Relaxed surfaces of Be2Zn2MgTe5 (P-4m2)

Miller indices refer to the conventional cell with roughly a = 4.2 Å, c = 30.9 Å. A slab's termination, or an adsorbate's site, needn't be the most stable one. Unless it was free, the lattice is the bulk crystal's, which may come from another functional.

A (100) slab (12 Be, 6 Mg, 30 Te and 12 Zn atoms), relaxed in r2SCAN with the first 20 atoms held:
60
Lattice="4.2141 0 0 0 30.4599 0 0 0 24.8554" pbc="T T F"
Te 2.107 2.708 11.374
Be 0 4.065 11.374
Te 2.107 8.55 11.374
Zn 0 10.119 11.374
Te 2.107 15.23 11.374
Mg 0 16.997 11.374
Te 2.107 21.91 11.374
Zn 0 23.477 11.374
Te 2.107 27.752 11.374
Be 0 29.106 11.374
Te 0 0 13.481
Be 2.107 1.354 13.481
Te 0 5.404 13.481
Zn 2.107 6.983 13.481
Te 0 11.69 13.481
Mg 2.107 13.463 13.481
Te 0 18.77 13.481
Zn 2.107 20.341 13.481
Te 0 25.056 13.481
Be 2.107 26.395 13.481
Te 2.107 15.073 6.73
Te 2.107 8.437 6.92
Te 2.107 21.773 6.915
Te 2.107 2.658 7.214
Te 2.107 27.701 7.193
Mg 0 16.565 7.465
Zn 0 23.036 7.643
Zn 0 9.717 7.651
Be 0 3.708 7.815
Be 0 28.735 7.8
Mg 2.107 13.57 9.046
Zn 2.107 7.081 9.163
Te 0 11.745 9.249
Te 0 18.737 9.163
Zn 2.107 20.377 9.154
Be 2.107 1.378 9.304
Te 0 25.046 9.265
Be 2.107 26.397 9.276
Te 0 0.045 9.379
Te 0 5.495 9.374
Te 2.107 2.747 15.475
Te 2.107 27.759 15.496
Be 0 4.088 15.573
Te 2.107 8.627 15.574
Te 2.107 21.914 15.626
Be 0 29.106 15.55
Zn 0 10.229 15.747
Te 2.107 15.235 15.699
Zn 0 23.522 15.678
Mg 0 17.073 15.779
Be 2.107 0.961 17.04
Zn 2.107 6.581 17.119
Be 2.107 26.016 17.135
Mg 2.107 13.027 17.325
Zn 2.107 19.911 17.267
Te 0 30.38 17.645
Te 0 5.255 17.715
Te 0 25.031 17.849
Te 0 11.518 18.025
Te 0 18.677 18.058

A (1 1 10) slab (20 Be, 10 Mg, 50 Te and 20 Zn atoms), relaxed in r2SCAN with the first 32 atoms held:
100
Lattice="5.9597 0 0 0 42.6117 0 0 0 23.8029" pbc="T T F"
Te 2.98 19.669 10.117
Be 1.49 30.329 10.124
Zn 1.49 21.834 10.15
Te 2.98 23.997 10.182
Zn 1.49 26.159 10.213
Te 2.98 28.33 10.253
Te 0 42.307 11.42
Zn 4.47 1.866 11.46
Te 0 4.028 11.49
Zn 4.47 6.191 11.522
Be 4.47 40.308 11.549
Te 0 8.356 11.556
Mg 4.47 10.666 11.731
Te 0 38.296 11.665
Be 4.47 36.286 11.783
Te 0 12.971 11.901
Te 0 34.276 11.901
Be 4.47 32.267 12.02
Mg 4.47 15.276 12.072
Te 0 30.257 12.138
Te 0 17.585 12.247
Zn 4.47 19.75 12.28
Te 0 21.913 12.312
Zn 4.47 24.075 12.343
Be 4.47 28.245 12.254
Te 0 26.246 12.383
Te 2.98 1.944 13.621
Te 2.98 40.223 13.55
Zn 1.49 42.394 13.59
Zn 1.49 4.108 13.653
Te 2.98 6.272 13.686
Be 1.49 38.224 13.679
Te 0.087 8.291 7.015
Te 0.027 12.75 7.028
Te 5.88 3.747 7.082
Te 0.148 17.476 7.27
Te 0.013 42.287 7.42
Te 0.04 38.25 7.644
Zn 4.869 6.069 7.702
Zn 4.884 10.507 7.73
Mg 4.834 15.122 7.782
Te 0.323 21.988 7.752
Be 4.821 1.737 7.902
Te 0.231 26.182 7.857
Te 0.066 34.278 7.867
Te 0.24 30.417 8.006
Mg 4.856 19.729 8.133
Be 4.852 40.288 8.133
Be 4.861 36.286 8.375
Zn 4.957 24.044 8.514
Zn 4.936 28.27 8.586
Be 4.904 32.312 8.581
Zn 1.421 3.936 9.235
Te 2.903 1.736 9.323
Zn 1.421 8.331 9.283
Te 2.905 6.135 9.375
Te 2.922 10.523 9.423
Mg 1.396 12.852 9.443
Be 1.471 42.308 9.41
Te 2.937 40.299 9.569
Te 2.931 15.157 9.74
Be 1.473 38.279 9.651
Mg 1.361 17.441 9.767
Te 2.946 36.284 9.808
Be 1.484 34.274 9.886
Te 2.993 32.295 10.04
Te 2.993 36.258 13.763
Be 1.484 34.279 13.917
Mg 1.361 8.5 14.036
Te 2.946 32.269 13.995
Te 2.931 10.784 14.063
Te 2.937 28.254 14.233
Be 1.473 30.274 14.152
Mg 1.396 13.089 14.36
Te 2.922 15.418 14.38
Te 2.905 19.806 14.428
Be 1.471 26.244 14.393
Zn 1.421 17.61 14.52
Te 2.903 24.205 14.48
Zn 1.421 22.006 14.568
Be 4.904 36.241 15.222
Zn 4.936 40.283 15.217
Zn 4.957 1.897 15.288
Be 4.861 32.267 15.428
Mg 4.856 6.213 15.67
Be 4.852 28.265 15.67
Te 0.24 38.136 15.797
Be 4.821 24.204 15.901
Te 0.066 34.275 15.936
Te 0.231 42.371 15.946
Mg 4.834 10.819 16.021
Te 0.323 3.953 16.051
Zn 4.884 15.434 16.073
Zn 4.869 19.872 16.101
Te 0.04 30.302 16.159
Te 0.013 26.266 16.383
Te 0.148 8.465 16.533
Te 5.88 22.194 16.721
Te 0.027 13.192 16.775
Te 0.087 17.65 16.788

A (001) slab (8 Be, 4 Mg, 20 Te and 8 Zn atoms), relaxed in r2SCAN with the first 30 atoms held:
40
Lattice="5.9597 0 0 0 5.9597 0 0 0 44.7799" pbc="T T F"
Te 0 0 11.875
Te 2.98 2.98 11.875
Be 1.49 1.49 13.214
Be 4.47 4.47 13.214
Te 2.98 0 14.571
Te 0 2.98 14.571
Be 4.47 1.49 15.925
Be 1.49 4.47 15.925
Te 0 0 17.279
Te 2.98 2.98 17.279
Be 1.49 1.49 18.632
Be 4.47 4.47 18.632
Te 2.98 0 19.987
Te 0 2.98 19.987
Be 4.47 1.49 21.344
Be 1.49 4.47 21.344
Te 0 0 22.683
Te 2.98 2.98 22.683
Zn 1.49 1.49 24.262
Zn 4.47 4.47 24.262
Te 2.98 0 25.829
Te 0 2.98 25.829
Zn 4.47 1.49 27.398
Zn 1.49 4.47 27.398
Te 0 0 28.969
Te 2.98 2.98 28.969
Mg 1.49 1.49 30.742
Mg 4.47 4.47 30.742
Te 2.98 0 32.509
Te 0 2.98 32.509
Zn 4.47 4.47 8.508
Te 2.76 0.219 8.651
Te 0.219 2.76 8.651
Zn 4.47 1.49 10.277
Zn 1.49 4.47 10.277
Mg 4.47 1.49 34.281
Mg 1.49 4.47 34.281
Te 3.202 3.202 36.099
Te 5.738 5.738 36.099
Zn 1.49 1.49 36.2
